Relaxed surfaces of ZnGa2Se4 (I-4)

Miller indices refer to the conventional cell with roughly a = 5.5 Å, c = 10.9 Å. A slab's termination, or an adsorbate's site, needn't be the most stable one. Unless it was free, the lattice is the bulk crystal's, which may come from another functional.

A (100) slab (12 Ga, 24 Se and 6 Zn atoms), relaxed in r2SCAN+rVV10 with the first 18 atoms held:
42
Lattice="5.5259 0 0 0 10.8734 0 0 0 30.6958" pbc="T T F"
Se 4.199 1.449 12.496
Se 1.292 3.988 12.531
Se 1.471 9.425 12.639
Se 4.09 6.885 12.674
Zn 0 0 13.966
Ga 2.763 2.718 13.966
Ga 0 5.437 13.966
Se 1.436 6.885 15.259
Se 4.055 9.425 15.293
Se 1.327 1.449 15.437
Se 4.233 3.988 15.402
Ga 2.763 0 16.729
Zn 2.763 5.437 16.729
Ga 0 8.155 16.729
Se 4.199 1.449 18.022
Se 1.292 3.988 18.056
Se 4.09 6.885 18.2
Se 1.471 9.425 18.165
Se 4.074 1.245 6.817
Se 1.429 4.158 6.929
Ga 2.795 2.634 8.15
Zn 5.205 0.442 8.667
Ga 0.337 4.988 8.761
Se 1.417 6.904 9.688
Se 4.067 9.428 9.738
Se 1.417 1.507 9.897
Se 4.113 3.936 9.869
Zn 2.768 5.471 11.209
Ga 5.516 8.167 11.201
Ga 2.751 10.865 11.192
Zn 5.52 0.034 19.486
Ga 2.773 2.731 19.495
Ga 0.012 5.429 19.503
Se 1.346 6.944 20.799
Se 4.176 9.373 20.827
Se 1.346 1.467 21.008
Se 4.221 3.991 20.958
Ga 2.426 10.424 21.934
Zn 3.083 5.879 22.028
Ga 5.493 8.071 22.546
Se 1.334 9.595 23.767
Se 4.214 6.681 23.879
